Relaxed structures: P-6m2 ZrTe(10-10) on F-43m ZnS(100)

2 cells of ZrTe(10-10) on 2 of ZnS(100), with [1-213] along [001]; the film is strained by +0.3% and −2.0% in the plane and +1.0% along its normal. The learned potential PET-MAD placed the film on the substrate, for up to three pairs of terminations. DFT then relaxed up to 6 Å on each side of the interface, with the rest of the substrate held and the rest of the film rigid, and the same atoms of each slab alone.

The interface (14 S, 8 Te, 14 Zn and 8 Zr atoms), relaxed in r2SCAN+rVV10:
44
Lattice="3.7975 3.7975 0 -3.7975 3.7975 0 0 0 43.2" pbc="T T F"
Zn 1.893 1.901 6.549
S -0.215 1.901 6.749
S 0.205 5.699 6.745
Zn -0.002 0.001 8.136
Zn -0.002 3.801 8.136
S -1.901 3.815 9.488
S 1.896 3.783 9.486
Zn -1.898 1.899 10.826
Zn 1.899 1.901 10.848
S 0 1.899 12.17
S 0 5.696 12.17
Zn 0 0 13.512
Zn 0 3.797 13.512
S -1.899 3.798 14.855
S 1.899 3.797 14.855
Zn -1.899 1.899 16.198
Zn 1.899 1.899 16.198
S 0 1.899 17.54
S 0 5.696 17.54
Zn -3.795 3.797 18.89
Zn 0.002 3.797 18.875
S -1.884 3.796 20.222
S 1.889 3.796 20.222
Zn -1.895 1.897 21.576
Zn -1.895 5.695 21.576
S 0.004 1.695 22.941
S 0.004 5.896 22.942
Zn 0.004 3.796 23.465
Te -1.898 3.797 25.765
Te 1.91 3.797 25.765
Zr 0.006 1.91 26.974
Zr 0.006 5.684 26.974
Te -1.893 1.899 29.152
Te -1.893 5.697 29.152
Zr -3.791 3.798 30.241
Zr 0.006 3.798 30.242
Te -1.893 3.799 32.452
Te 1.904 3.799 32.452
Zr 0.008 1.9 33.576
Zr 0.008 5.698 33.576
Te -1.892 1.908 35.8
Te 1.906 1.908 35.8
Zr 0.006 0.011 36.634
Zr 0.006 3.809 36.634

The strained slab of P-6m2 ZrTe(10-10) alone (8 Te and 8 Zr atoms), relaxed in r2SCAN+rVV10:
16
Lattice="3.7975 3.7975 0 -3.7975 3.7975 0 0 0 24" pbc="T T F"
Te -1.894 3.798 6.568
Te 1.903 3.798 6.568
Zr 0.004 1.899 7.812
Zr 0.004 5.697 7.812
Te -1.895 1.9 9.987
Te -1.895 5.698 9.987
Zr -3.793 3.799 11.079
Zr 0.004 3.799 11.079
Te -1.896 3.799 13.296
Te 1.902 3.799 13.296
Zr 0.005 1.9 14.42
Zr 0.005 5.698 14.42
Te -1.894 1.908 16.643
Te 1.903 1.908 16.643
Zr 0.004 0.011 17.477
Zr 0.004 3.808 17.477

The interface (14 S, 8 Te, 14 Zn and 8 Zr atoms), relaxed in r2SCAN+rVV10:
44
Lattice="3.7975 3.7975 0 -3.7975 3.7975 0 0 0 44.8" pbc="T T F"
S -0.004 1.899 6.782
Zn -0.004 0.452 8.391
Zn -0.002 3.349 8.389
S -1.901 3.801 9.653
S 1.893 3.801 9.654
Zn -1.876 5.699 11.007
Zn 1.87 5.699 11.009
S -0.003 1.899 12.335
S -0.003 5.697 12.364
Zn 0 0 13.69
Zn 0 3.797 13.69
S -1.899 3.798 15.032
S 1.899 3.797 15.032
Zn -1.899 1.899 16.375
Zn 1.899 1.899 16.375
S 0 1.899 17.718
S 0 5.696 17.718
Zn 0 0 19.06
Zn 0 3.797 19.06
S -1.899 3.744 20.402
S 1.899 3.826 20.4
Zn -1.898 5.682 21.649
Zn 1.899 5.67 21.833
S 0.093 1.949 23.086
S -0.092 5.747 23.086
Zn -3.526 3.919 24.459
Zn -0.271 3.918 24.458
S -1.898 2.774 25.533
Te -0.024 0.955 27.195
Te 0.025 4.753 27.195
Zr -1.898 2.868 28.316
Zr 1.9 2.845 28.357
Te -0.009 2.837 30.535
Te 0.01 6.634 30.535
Zr -1.898 4.742 31.634
Zr 1.9 4.726 31.637
Te 0 0.939 33.846
Te 0 4.737 33.846
Zr -1.896 2.838 34.971
Zr 1.901 2.838 34.971
Te 0.002 2.846 37.194
Te 0.002 6.644 37.194
Zr -1.897 4.746 38.028
Zr 1.9 4.746 38.028
